Relaxed structures: F-43m CuI(111)B on R-3m B(10-11)

4 cells of CuI(111)B on 3 of B(10-11), with [1-10] along [2-31-1]; the film is strained by +4.0% and +0.2% in the plane and −1.5% along its normal. The learned potential PET-MAD placed the film on the substrate, for up to three pairs of terminations. DFT then relaxed up to 6 Å on each side of the interface, with the rest of the substrate held and the rest of the film rigid, and the same atoms of each slab alone.

The interface (144 B, 28 Cu and 28 I atoms), relaxed in r2SCAN+rVV10:
200
Lattice="-7.344 -4.4025 0 7.344 -4.4025 0 0 0 53.76" pbc="T T F"
B -4.895 -3.325 6.832
B 0.001 -3.325 6.832
B 4.897 -3.325 6.832
B -2.446 -6.132 6.881
B 2.45 -6.132 6.881
B 0.002 -1.73 6.881
B -0.899 -6.924 7.27
B 0.896 -6.925 7.268
B -3.347 -2.522 7.27
B -1.552 -2.523 7.268
B 1.549 -2.522 7.27
B 3.344 -2.523 7.268
B -5.786 -3.996 8.128
B -4.008 -3.996 8.129
B -0.89 -3.996 8.128
B 0.888 -3.996 8.129
B 4.006 -3.996 8.128
B 5.784 -3.996 8.129
B -3.322 -5.492 8.194
B -1.572 -5.492 8.195
B 1.574 -5.492 8.194
B 3.324 -5.492 8.195
B -0.874 -1.09 8.194
B 0.876 -1.09 8.195
B -1.005 -6.967 9.06
B 1.007 -6.967 9.06
B -3.453 -2.564 9.06
B -1.441 -2.565 9.06
B 1.443 -2.564 9.06
B 3.455 -2.565 9.06
B -4.896 -3.492 9.544
B 0 -3.492 9.544
B 4.896 -3.492 9.544
B -2.448 -6.112 9.631
B 2.448 -6.112 9.631
B 0 -1.71 9.631
B 0.001 -6.441 10.667
B -2.447 -2.038 10.667
B 2.449 -2.038 10.667
B -4.896 -4.636 10.76
B 0 -4.636 10.76
B 4.896 -4.636 10.76
B -3.453 -5.583 11.243
B -1.443 -5.583 11.243
B 1.443 -5.583 11.243
B 3.453 -5.583 11.243
B -1.005 -1.181 11.243
B 1.005 -1.181 11.243
B -0.871 -7.053 12.09
B 0.871 -7.053 12.09
B -3.319 -2.65 12.09
B -1.577 -2.65 12.09
B 1.577 -2.65 12.09
B 3.319 -2.65 12.09
B -5.767 -4.156 12.17
B -4.025 -4.156 12.17
B -0.871 -4.156 12.17
B 0.871 -4.156 12.17
B 4.025 -4.156 12.17
B 5.767 -4.156 12.17
B -3.453 -5.625 13.017
B -1.443 -5.625 13.017
B 1.443 -5.625 13.017
B 3.453 -5.625 13.017
B -1.005 -1.223 13.017
B 1.005 -1.223 13.017
B 0 -6.568 13.519
B -2.448 -2.166 13.519
B 2.448 -2.166 13.519
B -4.896 -4.781 13.61
B 0 -4.781 13.61
B 4.896 -4.781 13.61
B -2.448 -5.066 14.665
B 2.448 -5.066 14.665
B 0 -0.664 14.665
B 0 -7.682 14.757
B -2.448 -3.279 14.757
B 2.448 -3.279 14.757
B -5.901 -4.222 15.259
B -3.891 -4.222 15.259
B -1.005 -4.222 15.259
B 1.005 -4.222 15.259
B 3.891 -4.222 15.259
B 5.901 -4.222 15.259
B -3.319 -5.691 16.105
B -1.577 -5.691 16.105
B 1.577 -5.691 16.105
B 3.319 -5.691 16.105
B -0.871 -1.289 16.105
B 0.871 -1.289 16.105
B -0.871 -7.197 16.186
B 0.871 -7.197 16.186
B -3.319 -2.795 16.186
B -1.577 -2.795 16.186
B 1.577 -2.795 16.186
B 3.319 -2.795 16.186
B -5.901 -4.264 17.032
B -3.891 -4.264 17.032
B -1.005 -4.264 17.032
B 1.005 -4.264 17.032
B 3.891 -4.264 17.032
B 5.901 -4.264 17.032
B -2.453 -5.207 17.535
B 2.461 -5.207 17.534
B -0.007 -0.799 17.528
B 0.003 -7.817 17.625
B -2.45 -3.424 17.63
B 2.447 -3.421 17.623
B -4.876 -3.707 18.69
B -0.034 -3.707 18.666
B 4.905 -3.716 18.687
B -2.462 -6.319 18.772
B 2.479 -6.32 18.77
B -0.02 -1.921 18.752
B 1.022 -7.259 19.217
B 1.431 -2.88 19.185
B -1.021 -7.261 19.259
B -3.45 -2.876 19.313
B -1.45 -2.858 19.306
B 3.472 -2.885 19.276
B 1.561 -5.842 20.148
B -5.778 -4.313 20.093
B 0.862 -4.32 20.065
B 5.789 -4.324 20.146
B 0.904 -1.434 20.122
B 3.314 -5.856 20.25
B -3.334 -5.84 20.218
B -1.574 -5.829 20.19
B -4.041 -4.326 20.194
B -0.866 -4.31 20.177
B 4.048 -4.344 20.152
B -0.853 -1.429 20.22
B 1.528 -2.897 20.93
B -0.913 -7.282 21.025
B 0.888 -7.271 20.983
B 3.41 -2.913 21.048
B -3.363 -2.908 21.108
B -1.52 -2.89 21.104
B -2.428 -6.441 21.593
B -5.013 -3.755 21.552
B 0.085 -3.762 21.577
B 4.936 -3.752 21.556
B 0.116 -2.043 21.551
B 2.337 -6.428 21.681
Cu 2.223 -4.278 22.279
Cu 0.313 -5.629 22.612
I -6.001 -5.116 23.229
I -2.157 -5.373 23.541
I 4.966 -4.869 23.53
Cu 2.524 -6.099 23.756
Cu -2.379 -7.313 25.187
I 2.844 -6.49 26.381
I -0.762 -4.167 26.672
I 2.887 -2.158 26.684
I 6.629 -4.235 26.833
Cu -1.934 -6.348 27.447
Cu 1.687 -4.36 27.441
Cu -5.511 -4.265 27.429
Cu -2.034 -2.026 27.409
I -1.929 -6.486 30.045
I -5.601 -4.284 30.045
I 1.743 -4.284 30.045
I -1.929 -2.083 30.045
Cu 0.554 -6.485 30.848
Cu -3.118 -4.284 30.848
Cu 4.226 -4.284 30.848
Cu 0.554 -2.083 30.848
I 0.519 -6.486 33.45
I -3.153 -4.284 33.45
I 4.191 -4.284 33.45
I 0.519 -2.083 33.45
Cu 3.002 -6.485 34.253
Cu -0.67 -4.284 34.253
Cu 6.674 -4.284 34.253
Cu 3.002 -2.083 34.253
I 2.967 -6.486 36.855
I -0.705 -4.284 36.855
I 6.639 -4.284 36.855
I 2.967 -2.083 36.855
Cu -1.894 -6.485 37.659
Cu -5.566 -4.284 37.659
Cu 1.778 -4.284 37.659
Cu -1.894 -2.083 37.659
I -1.929 -6.486 40.261
I -5.601 -4.284 40.261
I 1.743 -4.284 40.261
I -1.929 -2.083 40.261
Cu -3.191 -4.348 41.238
Cu 4.153 -4.215 41.235
Cu 0.423 -2.08 41.322
Cu 0.469 -6.49 41.383
Cu -3.472 -6.483 42.845
Cu -7.143 -4.285 42.833
Cu 0.205 -4.28 42.814
I -2.288 -4.269 43.629
I 5.051 -4.297 43.633
I 1.406 -2.083 43.714
I 1.301 -6.483 43.827
Cu 3.816 -6.478 44.586
I -3.202 -2.114 47.022

The strained slab of F-43m CuI(111)B alone (28 Cu and 28 I atoms), relaxed in r2SCAN+rVV10:
56
Lattice="-7.344 -4.4025 0 7.344 -4.4025 0 0 0 38.4" pbc="T T F"
I 3.998 -4.269 7.249
I 0.456 -2.119 7.202
I -3.343 -4.373 7.25
Cu 2.854 -2.12 8.211
Cu -1.323 -3.41 8.498
Cu -3.528 -2.12 8.478
Cu -1.325 -0.827 8.495
Cu -2.007 -2.115 10.725
I 2.755 -6.518 10.822
I -0.776 -4.396 10.807
I 6.569 -4.237 10.802
I 2.847 -2.115 10.789
Cu -2.074 -6.52 11.636
Cu -5.65 -4.369 11.634
Cu 1.694 -4.263 11.634
I -1.963 -6.518 14.209
I -5.636 -4.317 14.209
I 1.709 -4.317 14.209
I -1.964 -2.115 14.209
Cu 0.519 -6.518 15.012
Cu -3.153 -4.317 15.012
Cu 4.191 -4.317 15.012
Cu 0.519 -2.115 15.012
I 0.484 -6.518 17.614
I -3.188 -4.317 17.614
I 4.157 -4.317 17.614
I 0.485 -2.115 17.614
Cu 2.967 -6.518 18.417
Cu -0.705 -4.317 18.417
Cu 6.639 -4.317 18.417
Cu 2.967 -2.115 18.417
I 2.933 -6.518 21.019
I -0.74 -4.317 21.019
I 6.604 -4.317 21.019
I 2.933 -2.115 21.019
Cu -1.929 -6.518 21.822
Cu -5.601 -4.317 21.822
Cu 1.743 -4.317 21.822
Cu -1.929 -2.115 21.822
I -1.963 -6.518 24.424
I -5.636 -4.317 24.424
I 1.709 -4.317 24.424
I -1.964 -2.115 24.424
Cu -3.226 -4.38 25.402
Cu 4.119 -4.248 25.399
Cu 0.434 -6.523 25.547
Cu 0.389 -2.113 25.486
Cu -3.506 -6.516 27.009
Cu -7.177 -4.317 26.997
Cu 0.171 -4.313 26.977
I -2.322 -4.302 27.793
I 5.017 -4.33 27.796
I 1.372 -2.115 27.878
I 1.267 -6.515 27.99
Cu 3.782 -6.51 28.749
I -3.237 -2.147 31.186

The interface (144 B, 28 Cu and 28 I atoms), relaxed in r2SCAN+rVV10:
200
Lattice="-7.344 -4.4025 0 7.344 -4.4025 0 0 0 51.2" pbc="T T F"
B -4.895 -3.325 6.715
B 0.001 -3.325 6.715
B 4.897 -3.325 6.715
B -2.446 -6.132 6.763
B 2.45 -6.132 6.763
B 0.002 -1.73 6.763
B -0.899 -6.924 7.152
B 0.896 -6.925 7.151
B -3.347 -2.522 7.152
B -1.552 -2.523 7.151
B 1.549 -2.522 7.152
B 3.344 -2.523 7.151
B -5.786 -3.996 8.01
B -4.008 -3.996 8.011
B -0.89 -3.996 8.01
B 0.888 -3.996 8.011
B 4.006 -3.996 8.01
B 5.784 -3.996 8.011
B -3.322 -5.492 8.076
B -1.572 -5.492 8.077
B 1.574 -5.492 8.076
B 3.324 -5.492 8.077
B -0.874 -1.09 8.076
B 0.876 -1.09 8.077
B -1.005 -6.967 8.943
B 1.007 -6.967 8.942
B -3.453 -2.564 8.943
B -1.441 -2.565 8.942
B 1.443 -2.564 8.943
B 3.455 -2.565 8.942
B -4.896 -3.492 9.426
B 0 -3.492 9.426
B 4.896 -3.492 9.426
B -2.448 -6.112 9.513
B 2.448 -6.112 9.513
B 0 -1.71 9.513
B 0.001 -6.441 10.549
B -2.447 -2.038 10.549
B 2.449 -2.038 10.549
B -4.896 -4.636 10.642
B 0 -4.636 10.642
B 4.896 -4.636 10.642
B -3.453 -5.583 11.125
B -1.443 -5.583 11.125
B 1.443 -5.583 11.125
B 3.453 -5.583 11.125
B -1.005 -1.181 11.125
B 1.005 -1.181 11.125
B -0.871 -7.053 11.972
B 0.871 -7.053 11.972
B -3.319 -2.65 11.972
B -1.577 -2.65 11.972
B 1.577 -2.65 11.972
B 3.319 -2.65 11.972
B -5.767 -4.156 12.052
B -4.025 -4.156 12.052
B -0.871 -4.156 12.052
B 0.871 -4.156 12.052
B 4.025 -4.156 12.052
B 5.767 -4.156 12.052
B -3.453 -5.625 12.899
B -1.443 -5.625 12.899
B 1.443 -5.625 12.899
B 3.453 -5.625 12.899
B -1.005 -1.223 12.899
B 1.005 -1.223 12.899
B 0 -6.568 13.401
B -2.448 -2.166 13.401
B 2.448 -2.166 13.401
B -4.896 -4.781 13.493
B 0 -4.781 13.493
B 4.896 -4.781 13.493
B -2.448 -5.066 14.547
B 2.448 -5.066 14.547
B 0 -0.664 14.547
B 0 -7.682 14.639
B -2.448 -3.279 14.639
B 2.448 -3.279 14.639
B -5.901 -4.222 15.141
B -3.891 -4.222 15.141
B -1.005 -4.222 15.141
B 1.005 -4.222 15.141
B 3.891 -4.222 15.141
B 5.901 -4.222 15.141
B -3.319 -5.691 15.988
B -1.577 -5.691 15.988
B 1.577 -5.691 15.988
B 3.319 -5.691 15.988
B -0.871 -1.289 15.988
B 0.871 -1.289 15.988
B -0.871 -7.197 16.068
B 0.871 -7.197 16.068
B -3.319 -2.795 16.068
B -1.577 -2.795 16.068
B 1.577 -2.795 16.068
B 3.319 -2.795 16.068
B -5.901 -4.264 16.915
B -3.891 -4.264 16.915
B -1.005 -4.264 16.915
B 1.005 -4.264 16.915
B 3.891 -4.264 16.915
B 5.901 -4.264 16.915
B -2.443 -5.202 17.415
B 2.446 -5.203 17.412
B -0.002 -0.805 17.413
B 0.001 -7.821 17.509
B -2.449 -3.419 17.507
B 2.448 -3.417 17.509
B -4.908 -3.713 18.545
B 2.437 -6.328 18.645
B -0.005 -3.711 18.577
B 4.919 -3.696 18.551
B -2.442 -6.306 18.658
B 0.001 -1.917 18.652
B 0.992 -7.263 19.126
B -3.453 -2.877 19.087
B 1.432 -2.871 19.142
B 3.47 -2.87 19.112
B -1.016 -7.257 19.178
B -1.421 -2.866 19.17
B 3.352 -5.842 20.024
B -5.779 -4.317 20.004
B -4.031 -4.324 19.984
B 0.866 -4.314 20.031
B 4.044 -4.325 19.953
B 5.76 -4.318 20.038
B -3.34 -5.839 20.076
B -1.581 -5.831 20.122
B 1.569 -5.834 20.075
B -0.871 -4.32 20.068
B -0.867 -1.426 20.087
B 0.888 -1.432 20.069
B 0.887 -7.288 20.906
B -3.331 -2.89 20.852
B -1.525 -2.878 20.945
B 1.53 -2.888 20.911
B 3.378 -2.91 20.87
B -0.921 -7.303 20.962
B -4.908 -3.676 21.312
B -2.489 -6.498 21.468
B 2.501 -6.421 21.487
B 4.846 -3.814 21.47
B 0.01 -3.719 21.463
B 0.031 -2.006 21.482
Cu 2.74 -4.495 22.188
Cu 4.876 -5.051 23.044
Cu -3.937 -3.311 22.987
I 0.186 -0.864 23.429
I 0.385 -4.733 23.529
I -3.165 -5.724 23.586
Cu -0.642 -2.88 25.003
I -3.16 -2.081 24.997
Cu -1.903 -4.924 25.866
I -0.389 -6.629 27.311
I -4.095 -4.463 27.532
I -0.334 -2.201 27.527
I 3.256 -4.346 27.626
Cu 2.102 -6.599 28.309
Cu -1.57 -4.398 28.309
Cu 5.774 -4.398 28.309
Cu 2.102 -2.197 28.309
I 2.067 -6.599 30.911
I -1.605 -4.398 30.911
I 5.739 -4.398 30.911
I 2.067 -2.197 30.911
Cu -2.794 -6.599 31.714
Cu -6.466 -4.398 31.714
Cu 0.878 -4.398 31.714
Cu -2.794 -2.197 31.714
I -2.829 -6.599 34.316
I -6.501 -4.398 34.316
I 0.843 -4.398 34.316
I -2.829 -2.197 34.316
Cu -0.346 -6.599 35.119
Cu -4.018 -4.398 35.119
Cu 3.326 -4.398 35.119
Cu -0.346 -2.197 35.119
I -0.381 -6.599 37.721
I -4.053 -4.398 37.721
I 3.291 -4.398 37.721
I -0.381 -2.197 37.721
Cu 2.102 -6.599 38.525
Cu -1.57 -4.398 38.525
Cu 5.774 -4.398 38.525
Cu 2.102 -2.197 38.525
I 2.139 -6.574 41.101
I -1.513 -4.474 41.117
I 5.876 -4.491 41.112
I 2.14 -2.227 41.122
Cu -2.711 -6.858 42.084
Cu -6.219 -4.424 42.097
Cu -2.753 -2.421 42.09
Cu 0.981 -4.505 42.207
Cu -4.224 -3.783 43.831
Cu 3.197 -3.929 43.952
Cu -0.341 -6.077 44.123
I 4.459 -6.091 44.531
I -2.949 -6.047 44.522
I 0.669 -8.36 44.571
I 0.723 -3.837 44.654

The strained slab of F-43m CuI(111)B alone (28 Cu and 28 I atoms), relaxed in r2SCAN+rVV10:
56
Lattice="-7.344 -4.4025 0 7.344 -4.4025 0 0 0 34.56" pbc="T T F"
I -3.016 -6.533 7.033
I -6.69 -4.358 6.976
I 0.651 -4.314 6.979
I -2.93 -2.126 6.976
Cu -0.546 -6.543 7.814
Cu -4.186 -4.325 7.822
Cu 3.149 -4.338 7.829
Cu 1.923 -6.54 7.915
Cu -0.48 -2.138 7.932
I -0.464 -6.53 10.463
I -4.123 -4.335 10.465
I 3.22 -4.322 10.468
I -0.455 -2.127 10.503
Cu 2.043 -6.529 11.239
Cu -1.628 -4.327 11.239
Cu 5.715 -4.327 11.239
Cu 2.043 -2.126 11.239
I 2.009 -6.529 13.841
I -1.663 -4.327 13.841
I 5.681 -4.327 13.841
I 2.009 -2.126 13.841
Cu -2.853 -6.529 14.645
Cu -6.525 -4.327 14.645
Cu 0.819 -4.327 14.645
Cu -2.853 -2.126 14.645
I -2.887 -6.529 17.247
I -6.559 -4.327 17.247
I 0.785 -4.327 17.247
I -2.887 -2.126 17.247
Cu -0.405 -6.529 18.05
Cu -4.077 -4.327 18.05
Cu 3.267 -4.327 18.05
Cu -0.405 -2.126 18.05
I -0.439 -6.529 20.652
I -4.111 -4.327 20.652
I 3.233 -4.327 20.652
I -0.439 -2.126 20.652
Cu 2.043 -6.529 21.455
Cu -1.628 -4.327 21.455
Cu 5.715 -4.327 21.455
Cu 2.043 -2.126 21.455
I 2.081 -6.503 24.031
I -1.571 -4.403 24.048
I 5.817 -4.42 24.043
I 2.081 -2.156 24.052
Cu -2.77 -6.788 25.014
Cu -6.277 -4.353 25.027
Cu -2.812 -2.35 25.02
Cu 0.922 -4.434 25.137
Cu -4.283 -3.712 26.761
Cu 3.138 -3.859 26.883
Cu -0.4 -6.006 27.053
I 0.61 -8.29 27.501
I -3.007 -5.977 27.452
I 4.4 -6.021 27.462
I 0.664 -3.767 27.584
